Relaxed structures from a DFT study of a free-standing (001) film of 8 cation layers cut from polar orthorhombic (Pca21) Hf0.5Zr0.5O2; polar axis c, Hf and Zr in alternate planes, with 1 × (F⁻ added on the positive face and O replaced by F on the negative face) per 26 Å² cell

They can include metastable forms, forms that only their symmetry keeps from distorting, and reference structures, such as a clean host or a free molecule. Many lattices were held, and may come from another functional. Learned potentials proposed many of the starting structures, and made any amorphous part.

A film (2 F, 8 Hf, 31 O and 8 Zr atoms), relaxed in r2SCAN+rVV10:
49
Lattice="5.0381 0 0 -0.0016 5.2489 0 0 0 34.1" pbc="T T F"
F 2.151 1.045 6.984
O 0.396 3.306 7.775
O 4.409 0.555 8.182
Zr 3.77 2.388 8.322
Hf 1.177 5.097 8.357
O 2.7 3.934 9.316
O 2.194 1.317 9.504
O 4.521 2.109 10.277
O 0.442 4.662 10.3
Hf 3.658 0.216 10.696
Zr 1.355 2.821 10.768
O 2.759 4.026 11.933
O 2.314 1.371 11.998
O 4.651 0.667 12.615
O 0.458 3.279 12.7
Zr 3.715 2.462 13.241
Hf 1.358 5.097 13.245
O 2.315 1.253 14.511
O 2.746 3.905 14.492
O 4.645 1.974 15.145
O 0.387 4.611 15.12
Hf 3.692 0.193 15.768
Zr 1.357 2.82 15.751
O 2.32 1.397 17.037
O 2.737 4.042 17.027
O 4.679 0.694 17.632
O 0.402 3.327 17.649
Zr 3.709 2.476 18.283
Hf 1.362 5.1 18.289
O 2.316 1.249 19.564
O 2.732 3.898 19.552
O 4.659 1.965 20.177
O 0.37 4.595 20.156
Hf 3.681 0.19 20.812
Zr 1.366 2.815 20.809
O 2.325 1.402 22.106
O 2.731 4.048 22.075
O 4.67 0.699 22.678
O 0.395 3.33 22.698
Hf 1.338 5.108 23.325
Zr 3.755 2.455 23.383
O 2.7 3.919 24.535
O 2.281 1.257 24.619
O 0.283 4.553 25.229
O 4.658 1.943 25.346
Hf 3.539 0.125 25.842
Zr 1.477 2.899 25.877
O 2.557 4.124 27.019
F 2.434 1.472 27.116

A film (2 F, 8 Hf, 31 O and 8 Zr atoms), relaxed in r2SCAN+rVV10:
49
Lattice="5.0381 0 0 -0.0016 5.2489 0 0 0 34.1" pbc="T T F"
F 2.785 3.909 7.015
O 4.735 0.71 7.714
O 0.65 3.156 8.216
Zr 3.879 2.479 8.296
Hf 1.315 5.001 8.326
O 2.382 1.272 9.271
O 2.872 3.947 9.499
O 0.517 4.743 10.242
O 4.577 2.031 10.279
Zr 1.381 2.825 10.657
Hf 3.698 0.192 10.756
O 2.287 1.368 11.902
O 2.737 4.012 11.977
O 4.62 0.646 12.65
O 0.421 3.287 12.606
Zr 3.701 2.469 13.208
Hf 1.346 5.074 13.222
O 2.3 1.246 14.463
O 2.727 3.89 14.486
O 4.633 1.971 15.118
O 0.372 4.59 15.088
Hf 3.681 0.186 15.731
Zr 1.346 2.804 15.732
O 2.316 1.383 17.004
O 2.733 4.034 17.004
O 4.676 0.684 17.595
O 0.399 3.315 17.628
Zr 3.702 2.465 18.253
Hf 1.355 5.089 18.261
O 2.311 1.238 19.531
O 2.727 3.886 19.525
O 4.653 1.952 20.146
O 0.364 4.585 20.128
Hf 3.674 0.178 20.782
Zr 1.359 2.804 20.778
O 2.724 4.036 22.046
O 2.318 1.391 22.074
O 4.663 0.687 22.648
O 0.388 3.319 22.667
Hf 1.331 5.097 23.294
Zr 3.748 2.443 23.352
O 2.693 3.908 24.505
O 2.275 1.245 24.587
O 0.277 4.541 25.198
O 4.652 1.931 25.315
Hf 3.533 0.114 25.81
Zr 1.471 2.888 25.847
O 2.552 4.112 26.988
F 2.426 1.46 27.085
